Relaxed crystal structures

LiNi3O4 (I4/mmm), relaxed in r2SCAN+U:
{"group": "I4/mmm", "cell": {"a": 4.091, "c": 8.345}, "sites": [["Li", "2a", 0, 0, 0], ["Ni", "2b", 0, 0, 0.5], ["Ni", "4d", 0, 0.5, 0.25], ["O", "4c", 0, 0.5, 0], ["O", "4e", 0, 0, 0.266]]}
